Relaxed crystal structures

Rb2GeTe2S (C2/m), relaxed in HSEsol:
{"group": "C2/m", "cell": {"a": 15.019, "b": 7.295, "c": 10.647, "beta": 127.81}, "sites": [["Rb", "4i", 0.0829, 0, 0.3504], ["Rb", "4i", 0.2994, 0, 0.1788], ["Ge", "4i", 0.3894, 0, 0.8269], ["Te", "4i", 0.1998, 0, 0.7676], ["Te", "4i", 0.3932, 0, 0.5948], ["S", "4g", 0, 0.2707, 0]]}

Mg4Te3S (I-42m), relaxed in HSEsol:
{"group": "I-42m", "cell": {"a": 6.227, "c": 12.366}, "sites": [["S", "2a", 0, 0, 0], ["Te", "2b", 0, 0, 0.5], ["Te", "4d", 0, 0.5, 0.25], ["Mg", "8i", 0.2283, 0.2283, 0.1162]]}

CsAlTeS (Cc), relaxed in HSEsol:
{"group": "Cc", "cell": {"a": 8.368, "b": 12.383, "c": 6.144, "beta": 115.98}, "sites": [["Cs", "4a", 0.98, 0.362, 0.24], ["Al", "4a", -0.0141, 0.9967, 0.308], ["S", "4a", 0.1489, 0.0872, 0.1598], ["Te", "4a", 0.7911, 0.8765, 0.9363]]}

RbAlTeS (Cc), relaxed in HSEsol:
{"group": "Cc", "cell": {"a": 8.464, "b": 11.642, "c": 6.124, "beta": 118.52}, "sites": [["Rb", "4a", 0.98, 0.3611, 0.24], ["Al", "4a", 0.971, 0.9954, 0.3209], ["S", "4a", 0.1367, 0.0923, 0.1864], ["Te", "4a", 0.7722, 0.8687, 0.9321]]}

Cs2BeTeS (Ima2), relaxed in HSEsol:
{"group": "Ima2", "cell": {"a": 6.287, "b": 14.258, "c": 7.579}, "sites": [["Be", "4a", 0, 0, 0], ["S", "4b", 0.25, 0.0759, 0.1307], ["Te", "4b", 0.25, 0.9007, 0.8197], ["Cs", "4b", 0.25, 0.3437, 0.1472], ["Cs", "4b", 0.25, 0.6362, 0.8101]]}

CsAlTeS (P-1), relaxed in HSEsol:
{"group": "P-1", "cell": {"a": 7.841, "b": 7.782, "c": 6.142, "alpha": 102.82, "beta": 100.74, "gamma": 121.37}, "sites": [["Cs", "2i", 0.6732, 0.4033, 0.2495], ["Al", "2i", 0.0004, -0.0021, 0.2324], ["S", "2i", 0.1445, 0.281, 0.1162], ["Te", "2i", 0.2755, 0.0238, 0.5754]]}

CsAlTeS (Ima2), relaxed in HSEsol:
{"group": "Ima2", "cell": {"a": 6.69, "b": 8.903, "c": 8.636}, "sites": [["Al", "4a", 0, 0, 0], ["Cs", "4a", 0, 0, 0.4786], ["S", "4b", 0.25, 0.1229, 0.1304], ["Te", "4b", 0.25, 0.8402, 0.8318]]}

CsAlTeS (C2), relaxed in HSEsol:
{"group": "C2", "cell": {"a": 8.088, "b": 12.723, "c": 6.088, "beta": 111.89}, "sites": [["Al", "2a", 0, -0.0059, 0], ["Al", "2b", 0, 0, 0.5], ["Cs", "2a", 0, 0.3389, 0], ["Cs", "2b", 0, 0.63, 0.5], ["S", "4c", 0.1528, 0.0902, 0.8311], ["Te", "4c", 0.7964, 0.8816, 0.6445]]}

Cs2MgTeS (Ima2), relaxed in HSEsol:
{"group": "Ima2", "cell": {"a": 6.77, "b": 14.398, "c": 7.836}, "sites": [["Mg", "4a", 0, 0, 0], ["S", "4b", 0.25, 0.0877, 0.1633], ["Te", "4b", 0.25, 0.8914, 0.7987], ["Cs", "4b", 0.25, 0.3396, 0.125], ["Cs", "4b", 0.25, 0.6355, 0.8196]]}
